Relaxed surfaces of Cu3H2 (R-3c)

Miller indices refer to the conventional cell with roughly a = 4.6 Å, c = 13.2 Å. A slab's termination, or an adsorbate's site, needn't be the most stable one. Unless it was free, the lattice is the bulk crystal's, which may come from another functional.

A (10-17) slab (42 Cu and 28 H atoms), relaxed in r2SCAN:
70
Lattice="4.5813 0 0 -2.2906 10.2386 0 0 0 26.4014" pbc="T T F"
H 2.258 5.184 7.323
H 0.149 0.799 7.388
H -0.076 6.482 7.564
H 2.391 2.083 7.885
Cu 1.623 9.684 7.86
Cu 0.809 5.088 8.038
H 2.224 8.02 8.001
Cu 1.61 0.611 8.255
H 0.137 3.49 8.328
H 0.011 9.273 8.252
Cu 3.066 6.136 8.358
Cu 3.89 1.787 8.609
Cu 0.791 7.444 8.731
Cu 1.581 2.931 9.19
Cu -1.423 8.566 9.386
Cu -0.713 4.029 9.747
Cu 0.714 9.903 10.154
H 0.128 7.991 10.348
Cu 1.713 5.231 10.356
Cu 0.723 0.779 10.61
Cu -0.623 6.47 10.747
H 2.369 9.362 10.775
Cu 3.022 1.974 11.046
H 0.162 4.937 11.13
Cu 1.582 7.653 11.303
Cu 0.828 3.14 11.647
H 2.496 6.194 11.61
Cu -0.725 8.857 11.945
H -0.024 1.447 12.1
Cu 3.138 4.249 12.221
H 2.312 2.595 12.626
Cu 1.497 10.086 12.585
Cu 0.721 5.477 12.811
H 2.292 8.355 12.966
Cu 1.513 0.98 13.104
Cu 3.068 6.719 13.297
H -0.001 9.582 13.436
Cu 3.86 2.221 13.591
H 2.27 5.103 13.776
Cu 0.793 7.851 13.817
Cu 1.443 3.449 14.18
H 0.024 6.251 14.301
Cu -1.566 9.08 14.456
H 2.085 1.504 14.792
Cu -0.828 4.559 14.754
Cu 2.999 0.045 15.098
H -0.162 2.761 15.272
Cu 1.559 5.724 15.355
H -0.078 8.574 15.626
Cu 0.623 1.228 15.654
Cu -0.723 6.92 15.792
Cu 2.869 2.467 16.046
H 2.163 9.946 16.054
Cu 1.577 8.034 16.248
Cu 0.713 3.67 16.654
Cu -0.868 9.371 17.015
Cu 3 4.768 17.211
Cu 3.79 0.254 17.671
Cu 0.692 5.912 17.793
Cu 1.515 1.563 18.043
H -0.137 4.208 18.073
Cu 2.971 7.088 18.146
H 2.279 8.663 18.149
Cu 3.772 2.61 18.363
H 0.066 9.917 18.401
H 2.191 5.615 18.517
Cu 0.668 8.252 18.542
H 0.076 1.216 18.837
H -0.149 6.9 19.013
H 2.323 2.514 19.078
